Relaxed surfaces of Y2Au2In (P4/mbm)

Miller indices refer to the conventional cell with roughly a = 7.8 Å, c = 3.8 Å. A slab's termination, or an adsorbate's site, needn't be the most stable one. Unless it was free, the lattice is the bulk crystal's, which may come from another functional.

A (001) slab (12 Au, 6 In and 12 Y atoms), relaxed in RPBE with the first 16 atoms held:
30
Lattice="8.0404 0 0 0 8.0404 0 0 0 24.7881" pbc="T T F"
Au 5.104 1.084 6.452
Au 1.084 2.936 6.452
Au 6.957 5.104 6.452
Au 2.936 6.957 6.452
In 0 0 6.578
In 4.02 4.02 6.578
Y 2.668 1.352 8.273
Y 6.688 2.668 8.273
Y 1.352 5.372 8.273
Y 5.372 6.688 8.273
In 0 0 10.195
Au 5.054 1.034 10.195
Au 1.034 2.986 10.195
In 4.02 4.02 10.195
Au 7.006 5.054 10.195
Au 2.986 7.006 10.195
Y 2.663 1.358 12.093
Y 6.683 2.663 12.093
Y 1.358 5.378 12.093
Y 5.378 6.683 12.093
Au 5.049 1.029 14.043
Au 1.029 2.991 14.043
Au 7.011 5.049 14.043
Au 2.991 7.011 14.043
In 0 0 14.219
In 4.02 4.02 14.219
Y 2.65 1.37 15.767
Y 6.67 2.65 15.767
Y 1.37 5.39 15.767
Y 5.39 6.67 15.767

A (001) slab (12 Au, 6 In and 12 Y atoms), relaxed in RPBE with the first 14 atoms held:
30
Lattice="8.0404 0 0 0 8.0404 0 0 0 24.7881" pbc="T T F"
Y 2.65 1.37 6.521
Y 6.67 2.65 6.521
Y 1.37 5.39 6.521
Y 5.39 6.67 6.521
In 0 0 8.069
In 4.02 4.02 8.069
Au 5.049 1.029 8.245
Au 1.029 2.991 8.245
Au 7.011 5.049 8.245
Au 2.991 7.011 8.245
Y 2.663 1.358 10.195
Y 6.683 2.663 10.195
Y 1.358 5.378 10.195
Y 5.378 6.683 10.195
Au 5.053 1.033 12.08
Au 1.033 2.987 12.08
Au 7.008 5.053 12.08
Au 2.987 7.008 12.08
In 0 0 12.152
In 4.02 4.02 12.152
Y 2.667 1.354 14.015
Y 6.687 2.667 14.015
Y 1.354 5.374 14.015
Y 5.374 6.687 14.015
In 0 0 15.721
In 4.02 4.02 15.721
Au 5.104 1.083 15.836
Au 1.083 2.937 15.836
Au 6.957 5.104 15.836
Au 2.937 6.957 15.836

A (001) slab with H added as an adsorbate (12 Au, 1 H, 6 In and 12 Y atoms), relaxed in RPBE with the first 16 atoms held:
31
Lattice="8.0404 0 0 0 8.0404 0 0 0 24.7881" pbc="T T F"
Au 5.104 1.084 6.452
Au 1.084 2.936 6.452
Au 6.957 5.104 6.452
Au 2.936 6.957 6.452
In 0 0 6.578
In 4.02 4.02 6.578
Y 2.668 1.352 8.273
Y 6.688 2.668 8.273
Y 1.352 5.372 8.273
Y 5.372 6.688 8.273
In 0 0 10.195
Au 5.054 1.034 10.195
Au 1.034 2.986 10.195
In 4.02 4.02 10.195
Au 7.006 5.054 10.195
Au 2.986 7.006 10.195
Y 2.682 1.442 12.1
Y 6.692 2.671 12.136
Y 1.32 5.339 12.073
Y 5.462 6.703 12.1
Au 3.002 7.023 13.741
Au 5.053 1.034 14.09
Au 1.064 3.014 14.158
In 4.018 3.978 14.231
Au 7.034 5.085 14.157
In 7.996 8.039 14.232
Y 2.621 1.179 15.794
Y 6.687 2.668 15.795
Y 1.517 5.538 15.75
Y 5.198 6.642 15.793
H 3.069 7.09 16.795

A (001) slab with H added as an adsorbate (12 Au, 1 H, 6 In and 12 Y atoms), relaxed in RPBE with the first 16 atoms held:
31
Lattice="8.0404 0 0 0 8.0404 0 0 0 24.7881" pbc="T T F"
Au 5.104 1.084 6.452
Au 1.084 2.936 6.452
Au 6.957 5.104 6.452
Au 2.936 6.957 6.452
In 0 0 6.578
In 4.02 4.02 6.578
Y 2.668 1.352 8.273
Y 6.688 2.668 8.273
Y 1.352 5.372 8.273
Y 5.372 6.688 8.273
In 0 0 10.195
Au 5.054 1.034 10.195
Au 1.034 2.986 10.195
In 4.02 4.02 10.195
Au 7.006 5.054 10.195
Au 2.986 7.006 10.195
Y 2.679 1.341 12.09
Y 6.673 2.653 12.109
Y 1.367 5.388 12.109
Y 5.361 6.699 12.09
Au 1.043 2.977 13.974
Au 6.997 5.063 13.974
Au 5.07 1.049 14.115
Au 2.971 6.991 14.115
In 0 0 14.266
In 4.02 4.02 14.266
Y 2.654 1.366 15.751
Y 6.77 2.75 15.842
Y 1.271 5.291 15.842
Y 5.386 6.675 15.751
H 0 4.02 17.166
